Relaxed structures from a DFT study of C on Ga's site at the antiphase boundary on (110) in GaAs (F-43m); after sliding sideways from the ideal structure

They can include metastable forms, forms that only their symmetry keeps from distorting, and reference structures, such as a clean host or a free molecule. Many lattices were held, and may come from another functional. Learned potentials proposed many of the starting structures, and made any amorphous part.

A periodic cell with the fault and a point defect at one site (108 As, 1 C and 107 Ga atoms, charge +1), relaxed in r2SCAN:
216
Lattice="0 11.3437 0 -12.0318 0 0 0 0 36.1827" pbc="T T T"
Ga -10.03 3.005 0.959
Ga -6.016 3.019 0.98
Ga -2.003 3.005 0.959
As -8.035 4.43 0.98
As -3.998 4.43 0.98
As -0.001 4.426 0.964
Ga -6.016 8.633 0.986
Ga -10.028 8.668 0.987
Ga -2.005 8.668 0.987
As -8.013 10.069 0.962
As -4.02 10.069 0.962
As 0 10.084 1.053
Ga -8.013 0.153 2.941
Ga -4.02 0.153 2.941
As -10.022 1.567 2.968
As -6.016 1.578 2.982
As -2.011 1.567 2.968
Ga -8.065 5.812 3.006
Ga -3.967 5.812 3.006
Ga -0.001 5.845 2.957
As -6.016 7.189 3.01
As -10.055 7.295 3.037
As -1.978 7.295 3.037
Ga 0 0.185 3.057
As -8.001 10.089 4.943
As -4.031 10.088 4.943
Ga -10.105 2.937 4.987
Ga -1.928 2.937 4.987
Ga -6.016 2.996 4.99
As -8.067 4.351 4.995
As -3.966 4.351 4.995
As -0.001 4.43 4.957
Ga -6.017 8.648 4.975
Ga -10.026 8.734 5.062
Ga -2.007 8.734 5.062
As -0.001 10.273 5.263
As -10.284 1.27 6.943
As -1.748 1.27 6.943
As -6.016 7.138 6.943
As -10.022 7.16 6.949
As -2.01 7.16 6.949
C 0 0.089 7.012
As -6.016 1.477 6.95
Ga -8.026 5.689 7.05
Ga -4.007 5.689 7.05
Ga 0 5.708 7.056
Ga -8.044 11.306 7.054
Ga -3.988 11.306 7.054
Ga 0 10.105 8.694
Ga -8.044 4.157 8.901
Ga -3.988 4.157 8.901
Ga 0 4.2 8.936
As -10.086 2.667 8.991
As -6.016 2.737 9.043
As -1.947 2.667 8.991
As -6.016 8.397 9.044
As -10.086 8.518 8.975
As -1.946 8.518 8.975
Ga -8.009 9.864 8.968
Ga -4.023 9.864 8.968
As 0 11.186 10.928
Ga -10.027 1.241 11.016
Ga -6.016 1.235 11.023
Ga -2.005 1.241 11.015
As -8.07 5.494 10.981
As -3.962 5.494 10.981
As 0 5.502 11.016
Ga -6.016 6.856 10.989
Ga -10.063 6.958 10.976
Ga -1.969 6.958 10.976
As -8.021 11.171 11.04
As -4.011 11.17 11.04
As -10.029 2.684 13.002
As -6.016 2.708 12.991
As -2.003 2.684 13.002
Ga -8.037 4.117 13.018
Ga -3.995 4.117 13.018
Ga 0 4.104 13.035
As -6.016 8.32 12.985
As -10.026 8.351 12.995
As -2.006 8.351 12.994
Ga -8.013 9.756 13.035
Ga -4.02 9.756 13.035
Ga 0 9.759 12.963
Ga -10.025 1.255 15.014
Ga -6.016 1.276 15.013
Ga -2.006 1.255 15.014
As -8.025 5.516 15.024
As -4.007 5.516 15.024
As 0 5.515 15.032
Ga -10.029 6.932 15.021
Ga -6.016 6.929 15.022
Ga -2.003 6.932 15.021
As -8.014 11.186 15.023
As -4.018 11.186 15.023
As 0 11.182 14.975
As -10.027 2.671 17.025
As -6.016 2.68 17.029
As -2.004 2.671 17.026
Ga -8.025 4.094 17.03
Ga -4.007 4.094 17.03
Ga 0 4.091 17.034
As -6.016 8.349 17.028
As -10.026 8.355 17.024
As -2.006 8.355 17.024
Ga -8.018 9.772 17.033
Ga -4.014 9.772 17.033
Ga 0 9.771 17.003
Ga -10.027 1.258 19.046
Ga -6.016 1.262 19.048
Ga -2.005 1.258 19.046
As -8.023 5.514 19.028
As -4.008 5.514 19.028
As 0 5.514 19.03
Ga -10.028 6.934 19.043
Ga -6.016 6.93 19.046
Ga -2.004 6.934 19.043
As -8.02 11.187 19.033
As -4.011 11.187 19.033
As 0 11.184 19.013
Ga -8.023 4.098 21.034
Ga -4.009 4.098 21.034
Ga 0 4.098 21.036
Ga -8.021 9.768 21.036
Ga -4.011 9.768 21.036
Ga 0 9.769 21.025
As -10.027 2.678 21.059
As -6.016 2.682 21.06
As -2.004 2.678 21.059
As -6.016 8.349 21.06
As -10.027 8.351 21.058
As -2.005 8.351 21.058
As -8.022 5.5 23.039
As -4.009 5.5 23.039
As 0 5.5 23.04
As -8.021 11.172 23.04
As -4.011 11.172 23.04
As 0 11.17 23.036
Ga -10.028 1.239 23.065
Ga -6.016 1.241 23.065
Ga -2.004 1.239 23.065
Ga -10.028 6.912 23.065
Ga -6.016 6.91 23.066
Ga -2.004 6.912 23.065
As -10.027 2.76 25.036
As -6.016 2.762 25.036
As -2.005 2.76 25.036
As -10.026 8.434 25.037
As -6.016 8.432 25.036
As -2.005 8.434 25.037
Ga -8.022 4.217 25.141
Ga -4.01 4.217 25.141
Ga 0 4.217 25.142
Ga -8.021 9.889 25.141
Ga -4.011 9.889 25.141
Ga 0 9.89 25.142
Ga -8.02 0.047 27.035
Ga -4.012 0.047 27.035
Ga 0 0.046 27.042
Ga -8.022 5.719 27.036
Ga -4.01 5.719 27.036
Ga 0 5.72 27.035
As -10.026 1.503 27.143
As -6.016 1.505 27.143
As -2.006 1.503 27.143
As -10.027 7.176 27.143
As -6.016 7.174 27.142
As -2.005 7.176 27.143
Ga -10.028 3.024 29.111
Ga -6.016 3.027 29.112
Ga -2.005 3.024 29.111
As -8.023 4.436 29.14
As -4.009 4.436 29.14
As 0 4.437 29.138
Ga -10.027 8.696 29.114
Ga -6.016 8.694 29.112
Ga -2.005 8.697 29.114
As -8.021 10.107 29.138
As -4.012 10.107 29.138
As 0 10.108 29.15
Ga -8.02 0.167 31.14
Ga -4.012 0.167 31.14
As -10.027 1.582 31.117
As -6.016 1.586 31.118
As -2.005 1.582 31.117
Ga -8.024 5.838 31.145
Ga -4.008 5.838 31.145
Ga 0 5.838 31.142
As -10.028 7.259 31.124
As -6.016 7.253 31.119
As -2.004 7.259 31.124
Ga 0 0.164 31.16
Ga -10.028 2.996 33.129
Ga -6.016 3.004 33.13
Ga -2.004 2.996 33.129
As 0 4.416 33.145
Ga -10.027 8.678 33.137
Ga -6.016 8.673 33.129
Ga -2.005 8.678 33.137
As -8.02 10.093 33.145
As -4.013 10.093 33.145
As -8.025 4.418 33.15
As -4.007 4.418 33.15
As 0 10.095 33.18
Ga -8.013 0.161 35.146
Ga -4.02 0.161 35.146
Ga -8.026 5.837 35.147
Ga -4.006 5.837 35.147
Ga 0 5.838 35.137
As -6.016 7.247 35.144
Ga 0 0.16 35.197
As -10.025 1.575 35.15
As -6.016 1.594 35.155
As -2.007 1.575 35.15
As -10.03 7.258 35.155
As -2.003 7.259 35.155

A periodic cell with the fault and a point defect at one site (108 As, 1 C and 107 Ga atoms, charge +1), relaxed in r2SCAN:
216
Lattice="0 11.3437 0 -12.0318 0 0 0 0 36.1827" pbc="T T T"
As -8.015 4.405 0.945
As -0.009 4.407 0.945
Ga -10.028 3.03 1.044
Ga -6.011 2.985 0.956
Ga -2.013 2.986 0.956
As -4.012 4.407 0.953
Ga -10.028 8.684 0.971
Ga -6.059 8.651 1.02
Ga -1.965 8.652 1.019
As -4.012 10.031 0.986
As -12.006 10.132 1.014
As -8.049 10.132 1.015
Ga -4.011 0.124 2.955
Ga -12.025 0.216 3.034
Ga -8.03 0.216 3.035
As -6 1.569 2.975
As -2.023 1.569 2.975
Ga -8.098 5.75 2.97
Ga -11.956 5.751 2.969
Ga -4.011 5.799 2.959
As -10.027 7.25 2.978
As -6.057 7.164 3.017
As -1.966 7.165 3.017
As -10.027 1.762 3.253
As -4.011 10.064 4.95
C -10.028 3.003 4.969
Ga -6.066 2.964 4.982
Ga -1.954 2.964 4.982
As -11.758 4.221 4.954
As -8.295 4.218 4.955
As -4.01 4.397 4.956
Ga -6.014 8.649 4.969
Ga -10.027 8.689 4.972
Ga -2.009 8.65 4.969
As -8.008 10.077 4.959
As -0.014 10.078 4.958
As -10.026 1.669 6.65
As -6.044 7.109 6.896
As -1.977 7.109 6.896
As -10.026 7.176 6.935
Ga -4.01 0.006 7.045
Ga -12.003 0.11 6.986
Ga -8.049 0.109 6.986
As -6 1.485 6.954
As -2.021 1.486 6.954
Ga -11.963 5.651 7.033
Ga -8.09 5.65 7.033
Ga -4.01 5.693 7.04
As -10.026 2.757 8.912
Ga -8.019 4.205 8.947
Ga -4.01 4.22 8.943
Ga -0.001 4.205 8.947
Ga -4.009 9.84 8.916
Ga -11.981 9.937 8.91
Ga -8.07 9.937 8.91
As -6.011 2.758 9.046
As -2.009 2.758 9.046
As -10.026 8.434 9.035
As -6.064 8.429 8.977
As -1.955 8.429 8.977
Ga -10.026 1.23 10.949
Ga -6.005 1.233 11.008
Ga -2.016 1.233 11.008
As -12.03 5.503 11.027
As -8.022 5.502 11.027
As -4.01 5.535 11.014
Ga -10.025 6.912 11.015
Ga -6.032 6.935 10.986
Ga -1.988 6.934 10.986
As -4.01 11.145 11.01
As -8.018 11.176 11.021
As -0.003 11.176 11.021
As -10.026 2.682 12.957
As -6.007 2.684 12.998
As -2.013 2.684 12.998
Ga -8.019 4.095 13.03
Ga -4.01 4.118 13.024
Ga -0.002 4.095 13.03
As -10.026 8.352 13.008
As -6.019 8.354 12.997
As -2.001 8.354 12.997
Ga -12.029 9.769 13.035
Ga -8.024 9.769 13.035
Ga -4.01 9.767 13.033
Ga -10.026 1.263 14.995
Ga -6.012 1.266 15.021
Ga -2.011 1.266 15.021
As -8.022 5.511 15.029
As -4.011 5.519 15.03
As 0 5.512 15.028
Ga -10.026 6.929 15.026
Ga -6.019 6.932 15.018
Ga -2.003 6.932 15.018
As -8.02 11.193 15.025
As -4.011 11.186 15.029
As -0.002 11.194 15.024
As -10.027 2.677 17.016
As -6.015 2.679 17.033
As -2.007 2.679 17.033
Ga -8.022 4.095 17.036
Ga -4.011 4.099 17.036
Ga 0 4.096 17.035
As -10.027 8.351 17.032
As -6.018 8.351 17.029
As -2.004 8.351 17.029
Ga -8.022 9.772 17.033
Ga -4.011 9.768 17.035
Ga 0 9.772 17.032
Ga -10.027 1.26 19.04
Ga -6.015 1.261 19.05
Ga -2.007 1.26 19.049
As -8.023 5.515 19.035
As -4.011 5.517 19.035
As 0 5.514 19.034
Ga -6.018 6.934 19.048
Ga -2.004 6.933 19.048
As -8.021 11.187 19.034
As -4.011 11.185 19.035
As -0.001 11.187 19.033
Ga -10.027 6.933 19.05
Ga -8.022 4.097 21.038
Ga -4.011 4.098 21.038
Ga 0 4.097 21.038
Ga -8.022 9.77 21.039
Ga -4.011 9.768 21.039
Ga 0 9.77 21.038
As -10.027 2.678 21.059
As -6.016 2.68 21.064
As -2.006 2.68 21.063
As -10.027 8.352 21.065
As -6.017 8.352 21.064
As -2.005 8.351 21.063
As -8.023 5.499 23.044
As -4.011 5.501 23.044
As 0 5.499 23.044
As -8.022 11.173 23.044
As -4.011 11.172 23.044
As -0.001 11.172 23.044
Ga -10.028 1.24 23.068
Ga -6.016 1.24 23.068
Ga -2.006 1.24 23.068
Ga -10.028 6.911 23.069
Ga -6.018 6.911 23.068
Ga -2.005 6.911 23.068
As -10.027 2.76 25.045
As -6.016 2.761 25.04
As -2.007 2.761 25.04
As -10.027 8.433 25.04
As -6.018 8.432 25.04
As -2.006 8.432 25.041
Ga -8.022 4.217 25.145
Ga -4.012 4.218 25.144
Ga -0.001 4.216 25.146
Ga -8.023 9.889 25.145
Ga -4.012 9.888 25.144
Ga -0.001 9.889 25.146
Ga -8.022 0.046 27.041
Ga -4.012 0.045 27.038
Ga -0.001 0.047 27.041
Ga -8.023 5.718 27.038
Ga -4.012 5.72 27.038
Ga 0 5.719 27.038
As -6.017 1.502 27.146
As -2.007 1.502 27.146
As -10.027 7.176 27.146
As -6.018 7.175 27.148
As -2.006 7.175 27.148
As -10.027 1.501 27.154
Ga -10.028 3.021 29.13
Ga -6.016 3.024 29.113
Ga -2.008 3.024 29.113
As -8.023 4.433 29.141
As -4.012 4.436 29.141
As -0.001 4.432 29.14
Ga -10.028 8.696 29.115
Ga -6.019 8.695 29.118
Ga -2.005 8.696 29.118
As -8.023 10.109 29.147
As -4.012 10.105 29.143
As -0.001 10.109 29.146
Ga -4.012 0.165 31.144
As -6.016 1.585 31.121
As -2.009 1.585 31.121
Ga -8.024 5.832 31.143
Ga -4.012 5.839 31.143
Ga 0 5.832 31.142
As -10.028 7.251 31.12
As -6.021 7.253 31.125
As -2.003 7.253 31.125
Ga -8.024 0.169 31.151
Ga -0.001 0.169 31.15
As -10.028 1.587 31.15
Ga -6.01 2.998 33.135
Ga -2.015 2.998 33.135
Ga -10.028 8.674 33.126
Ga -6.022 8.673 33.135
Ga -2.003 8.673 33.135
As -4.012 10.082 33.144
Ga -10.028 2.998 33.178
As -8.021 4.412 33.151
As -4.012 4.429 33.155
As -0.003 4.412 33.151
As -12.03 10.093 33.155
As -8.026 10.092 33.155
As -6.01 1.562 35.145
As -2.014 1.562 35.145
Ga -8.025 5.843 35.133
Ga 0 5.844 35.132
As -10.028 7.264 35.148
Ga -4.012 0.127 35.157
Ga -8.023 0.158 35.159
Ga -0.001 0.157 35.158
As -10.028 1.574 35.222
Ga -4.013 5.853 35.152
As -6.029 7.268 35.164
As -1.996 7.268 35.164

A periodic cell with the fault and a point defect at one site (108 As, 1 C and 107 Ga atoms, charge +1), relaxed in r2SCAN:
216
Lattice="0 11.3437 0 -12.0318 0 0 0 0 36.1827" pbc="T T T"
As 0 4.416 0.949
As -8.005 10.071 0.945
As -4.027 10.071 0.945
Ga -10.098 2.922 0.976
Ga -1.934 2.922 0.976
Ga -6.016 2.972 0.972
As -8.061 4.341 0.99
As -3.971 4.341 0.99
Ga -6.016 8.626 0.972
Ga -10.04 8.723 1.046
Ga -1.992 8.724 1.046
As 0 10.281 1.233
Ga -8.066 0.101 2.948
Ga -3.967 0.101 2.948
C 0 0.154 2.949
Ga 0 5.821 2.949
As -10.293 1.371 2.973
As -1.74 1.371 2.973
As -6.016 1.548 2.975
Ga -8.025 5.789 2.955
Ga -4.007 5.789 2.954
As -10.022 7.228 2.984
As -6.016 7.204 2.981
As -2.01 7.228 2.984
As 0 10.298 4.673
As -8.065 4.345 4.916
As -3.967 4.345 4.916
Ga -10.043 8.753 4.9
Ga -1.989 8.754 4.9
Ga -10.107 2.939 4.965
Ga -1.926 2.939 4.965
Ga -6.016 2.99 4.966
As 0 4.433 4.956
Ga -6.016 8.65 4.972
As -8.005 10.091 4.96
As -4.027 10.09 4.96
Ga 0 0.048 6.938
As -6.016 1.499 6.941
As -6.016 7.119 6.909
As -10.057 7.219 6.886
As -1.975 7.219 6.886
As -10.023 1.485 6.953
As -2.009 1.485 6.953
Ga -8.069 5.701 6.998
Ga -3.963 5.701 6.997
Ga 0 5.735 7.049
Ga -8.011 0.036 7.059
Ga -4.021 0.036 7.059
Ga -8.04 4.234 8.925
Ga -3.992 4.234 8.925
Ga 0 4.226 8.939
Ga -8.013 9.87 8.936
Ga -4.019 9.87 8.936
Ga 0 9.857 8.852
As -10.032 2.764 9.04
As -6.016 2.789 9.023
As -2.001 2.764 9.04
As -10.025 8.425 9.017
As -6.016 8.396 9.014
As -2.007 8.424 9.017
Ga -10.027 1.232 11.004
Ga -2.005 1.232 11.004
Ga -6.016 1.255 11
As -8.024 5.501 11.027
As -4.008 5.501 11.026
As 0 5.499 11.035
Ga -10.029 6.91 11.007
Ga -6.016 6.906 11.009
Ga -2.003 6.91 11.006
As -8.014 11.172 11.021
As -4.018 11.172 11.021
As 0 11.165 10.96
As -10.028 2.671 13.003
As -6.016 2.681 13.006
As -2.004 2.671 13.003
Ga -8.025 4.093 13.034
Ga -4.007 4.093 13.034
Ga 0 4.09 13.039
As -10.026 8.358 12.996
As -6.016 8.351 13.003
As -2.006 8.358 12.996
Ga -8.018 9.773 13.034
Ga -4.014 9.773 13.034
Ga 0 9.773 12.997
Ga -10.027 1.257 15.024
Ga -6.016 1.26 15.026
Ga -2.005 1.257 15.024
As -8.023 5.514 15.029
As -4.008 5.514 15.028
As 0 5.515 15.031
Ga -10.027 6.934 15.019
Ga -6.016 6.929 15.022
Ga -2.005 6.934 15.019
As -8.02 11.186 15.034
As -4.012 11.186 15.034
As 0 11.183 15.01
As -10.028 2.677 17.034
As -6.016 2.68 17.034
As -2.004 2.677 17.034
Ga -8.023 4.097 17.036
Ga -4.009 4.097 17.036
Ga 0 4.097 17.037
As -10.026 8.349 17.032
As -6.016 8.347 17.034
As -2.005 8.35 17.032
Ga -8.02 9.767 17.038
Ga -4.011 9.767 17.038
Ga 0 9.767 17.024
As -8.022 5.515 19.037
As -4.009 5.515 19.037
As 0 5.515 19.038
As -8.02 11.187 19.037
As -4.011 11.187 19.037
As 0 11.185 19.031
Ga -10.027 1.26 19.05
Ga -6.016 1.262 19.051
Ga -2.004 1.26 19.05
Ga -10.027 6.933 19.05
Ga -6.016 6.932 19.051
Ga -2.004 6.933 19.05
Ga -8.022 4.098 21.04
Ga -4.009 4.098 21.04
Ga 0 4.098 21.04
Ga -8.02 9.77 21.04
Ga -4.011 9.77 21.04
Ga 0 9.771 21.04
As -10.027 2.679 21.066
As -6.016 2.681 21.066
As -2.004 2.679 21.066
As -10.026 8.353 21.066
As -6.015 8.352 21.066
As -2.005 8.353 21.066
As -8.022 5.502 23.046
As -4.009 5.502 23.046
As 0 5.502 23.046
As -8.021 11.174 23.046
As -4.011 11.174 23.046
Ga -10.027 1.241 23.07
Ga -6.016 1.242 23.07
Ga -2.004 1.241 23.07
Ga -10.027 6.914 23.07
Ga -6.015 6.912 23.069
Ga -2.004 6.914 23.07
As 0 11.172 23.052
As -10.027 2.763 25.043
As -6.016 2.765 25.042
As -2.004 2.762 25.043
As -10.026 8.435 25.045
As -6.016 8.433 25.043
As -2.005 8.435 25.045
Ga -8.022 4.22 25.147
Ga -4.009 4.22 25.147
Ga 0 4.22 25.146
Ga -8.02 9.89 25.145
Ga -4.011 9.89 25.145
Ga 0 9.889 25.156
Ga -8.019 0.049 27.038
Ga -4.012 0.049 27.038
Ga -8.023 5.721 27.043
Ga -4.008 5.721 27.043
Ga 0 5.722 27.04
Ga 0 0.046 27.057
As -10.026 1.503 27.148
As -6.016 1.507 27.148
As -2.006 1.503 27.148
As -6.015 7.175 27.149
As -10.027 7.179 27.153
As -2.004 7.179 27.153
Ga -10.027 3.021 29.114
Ga -6.016 3.028 29.115
Ga -2.004 3.021 29.114
As -8.024 4.436 29.147
As -4.007 4.435 29.147
As 0 4.434 29.142
Ga -10.026 8.702 29.122
Ga -6.016 8.698 29.115
Ga -2.005 8.702 29.122
As -8.019 10.111 29.143
As -4.012 10.111 29.143
As 0 10.112 29.174
Ga -8.014 0.166 31.147
Ga -4.018 0.166 31.147
As -10.025 1.579 31.125
As -6.016 1.597 31.129
As -2.006 1.579 31.125
Ga -8.026 5.841 31.147
Ga -4.006 5.841 31.147
Ga 0 5.841 31.138
As -6.016 7.25 31.119
As -10.03 7.261 31.13
As -2.002 7.261 31.13
Ga 0 0.164 31.193
Ga -10.027 3.011 33.119
Ga -6.016 3.022 33.14
Ga -2.005 3.011 33.119
As 0 4.429 33.146
Ga -6.016 8.64 33.145
Ga -10.028 8.672 33.146
Ga -2.004 8.672 33.146
As -8.014 10.074 33.144
As -4.018 10.074 33.144
As -8.033 4.436 33.162
As -3.999 4.436 33.162
As 0 10.088 33.227
Ga -8.014 0.153 35.128
Ga -4.018 0.153 35.128
As -10.019 1.575 35.127
As -6.016 1.577 35.137
As -2.014 1.575 35.127
Ga 0 5.851 35.139
Ga 0 0.198 35.223
Ga -8.062 5.819 35.189
Ga -3.97 5.819 35.189
As -6.016 7.2 35.167
As -10.054 7.299 35.194
As -1.978 7.3 35.195

A periodic cell with the fault and a point defect at one site (108 As, 1 C and 107 Ga atoms, charge +1), relaxed in r2SCAN:
216
Lattice="0 11.3437 0 -12.0318 0 0 0 0 36.1827" pbc="T T T"
As -11.766 4.205 0.949
As -8.288 4.204 0.95
Ga -6.059 2.938 0.963
Ga -1.962 2.938 0.963
C -10.028 2.987 0.952
As -4.011 4.386 0.953
Ga -6.018 8.625 0.966
Ga -2.004 8.624 0.965
Ga -10.027 8.655 0.964
As -4.011 10.042 0.952
As -8.015 10.06 0.951
As -0.007 10.06 0.951
As -10.026 1.766 2.679
Ga -4.011 0.122 2.942
Ga -12.016 0.219 2.866
Ga -8.037 0.219 2.866
Ga -11.956 5.751 2.936
Ga -8.096 5.751 2.936
Ga -4.01 5.806 2.945
As -6.057 7.173 2.942
As -1.963 7.173 2.942
As -6.001 1.565 2.981
As -2.02 1.565 2.981
As -10.026 7.249 2.98
Ga -10.026 3.037 4.886
Ga -6.058 8.684 4.921
Ga -1.963 8.684 4.922
As -4.01 10.054 4.922
As -12.001 10.157 4.895
As -8.053 10.157 4.895
Ga -6.009 3.009 4.983
Ga -2.011 3.009 4.983
As -8.017 4.417 4.962
As -4.01 4.424 4.954
As -0.004 4.418 4.963
Ga -10.027 8.71 4.972
As -10.026 1.482 6.869
As -6.011 1.486 6.934
As -2.01 1.486 6.934
As -10.027 7.187 6.933
As -6.03 7.192 6.916
As -1.991 7.191 6.917
Ga -8.022 0.038 7.03
Ga -4.01 0.015 7.031
Ga 0.001 0.037 7.031
Ga -4.011 5.742 7.035
Ga -12.03 5.728 7.053
Ga -8.024 5.729 7.053
Ga -8.02 4.214 8.931
Ga -4.011 4.233 8.93
Ga -0.001 4.212 8.931
Ga -12.029 9.887 8.933
Ga -8.024 9.888 8.932
Ga -4.011 9.882 8.937
As -10.026 2.756 8.985
As -6.01 2.762 9.029
As -2.013 2.762 9.029
As -10.026 8.433 9.042
As -6.02 8.433 9.032
As -2.002 8.432 9.032
Ga -10.027 1.244 10.985
Ga -6.013 1.245 11.009
Ga -2.009 1.245 11.008
As -12.03 5.494 11.029
As -8.022 5.494 11.029
As -4.011 5.502 11.032
Ga -10.026 6.906 11.012
Ga -6.019 6.909 11.008
Ga -2.002 6.908 11.007
As -8.021 11.179 11.022
As -4.011 11.173 11.028
As -0.001 11.179 11.022
As -10.027 2.678 12.994
As -6.015 2.681 13.01
As -2.006 2.68 13.01
Ga -8.022 4.095 13.039
Ga -4.01 4.098 13.04
Ga 0 4.095 13.039
As -10.027 8.353 13.006
As -6.018 8.353 13.004
As -2.003 8.353 13.004
Ga -8.023 9.772 13.033
Ga -4.01 9.769 13.036
Ga 0.001 9.773 13.033
Ga -10.026 1.26 15.019
Ga -6.015 1.26 15.027
Ga -2.007 1.26 15.027
As -8.022 5.515 15.036
As -4.011 5.518 15.036
As 0.001 5.516 15.035
Ga -10.026 6.934 15.027
Ga -6.017 6.934 15.025
Ga -2.004 6.934 15.025
As -8.021 11.187 15.034
As -4.011 11.185 15.036
As 0 11.187 15.033
As -10.027 2.678 17.035
As -6.016 2.679 17.038
As -2.006 2.68 17.039
Ga -8.022 4.097 17.04
Ga -4.011 4.099 17.04
Ga 0 4.097 17.039
As -10.027 8.352 17.039
As -6.017 8.351 17.039
As -2.005 8.351 17.038
Ga -8.022 9.77 17.04
Ga -4.011 9.769 17.04
Ga 0 9.77 17.039
As -8.022 5.515 19.042
As -4.011 5.517 19.042
As 0 5.515 19.042
As -8.021 11.189 19.042
As -4.011 11.188 19.042
As 0 11.189 19.041
Ga -10.027 1.262 19.054
Ga -6.015 1.263 19.054
Ga -2.006 1.262 19.054
Ga -10.027 6.933 19.054
Ga -6.017 6.934 19.054
Ga -2.004 6.933 19.054
Ga -8.022 4.099 21.043
Ga -4.011 4.1 21.043
Ga 0 4.099 21.043
Ga -8.022 9.772 21.043
Ga -4.011 9.77 21.043
Ga 0 9.772 21.043
As -10.027 2.681 21.074
As -6.016 2.682 21.071
As -2.006 2.682 21.07
As -10.027 8.354 21.07
As -6.017 8.354 21.071
As -2.004 8.354 21.071
As -4.011 5.505 23.049
As -4.011 11.173 23.05
Ga -10.027 1.242 23.08
Ga -6.016 1.241 23.071
Ga -2.006 1.241 23.071
As -8.023 5.502 23.05
As 0.001 5.501 23.05
Ga -10.027 6.915 23.072
Ga -6.018 6.914 23.073
Ga -2.004 6.914 23.073
As -8.022 11.175 23.052
As 0 11.174 23.052
As -6.015 2.764 25.044
As -2.007 2.763 25.044
As -10.027 8.435 25.046
As -6.018 8.435 25.049
As -2.004 8.435 25.049
As -10.027 2.76 25.062
Ga -8.022 4.217 25.147
Ga -4.011 4.221 25.146
Ga 0 4.217 25.148
Ga -4.011 9.89 25.148
Ga -8.022 9.893 25.151
Ga 0 9.893 25.151
Ga -4.011 0.049 27.04
Ga -8.022 0.052 27.046
Ga -0.001 0.052 27.046
Ga -8.023 5.716 27.04
Ga -4.011 5.722 27.041
Ga 0 5.717 27.041
As -10.027 7.174 27.15
As -10.027 1.504 27.176
As -6.015 1.507 27.15
As -2.008 1.507 27.151
As -6.019 7.175 27.154
As -2.003 7.175 27.154
Ga -6.01 3.024 29.118
Ga -2.014 3.025 29.118
As -8.021 4.431 29.147
As -0.002 4.43 29.147
Ga -10.027 8.698 29.11
Ga -6.021 8.698 29.119
Ga -2.003 8.698 29.119
As -4.012 10.101 29.141
Ga -10.027 3.021 29.161
As -4.012 4.449 29.151
As -12.03 10.111 29.15
As -8.025 10.111 29.15
As -6.009 1.566 31.117
As -2.014 1.566 31.117
Ga -8.024 5.846 31.133
Ga 0 5.846 31.132
As -10.028 7.265 31.121
As -6.029 7.271 31.138
As -1.995 7.271 31.138
Ga -4.012 0.131 31.156
Ga -8.023 0.163 31.156
Ga 0 0.163 31.156
As -10.027 1.579 31.197
Ga -4.012 5.858 31.153
Ga -6.01 2.989 33.115
Ga -2.015 2.989 33.115
As -8.015 4.409 33.127
As -4.012 4.412 33.136
As -0.01 4.409 33.126
Ga -10.027 8.687 33.129
Ga -10.028 3.033 33.208
Ga -6.058 8.655 33.179
Ga -1.965 8.656 33.178
As -4.012 10.036 33.165
As -12.005 10.135 33.192
As -8.049 10.135 33.192
Ga -4.012 0.12 35.141
As -6.001 1.566 35.128
As -2.023 1.566 35.128
Ga -11.959 5.755 35.149
Ga -4.011 5.806 35.143
As -10.027 7.251 35.133
Ga -12.021 0.215 35.213
Ga -8.034 0.215 35.214
Ga -8.095 5.755 35.15
As -6.057 7.174 35.175
As -1.966 7.174 35.174
As -10.028 1.766 35.412
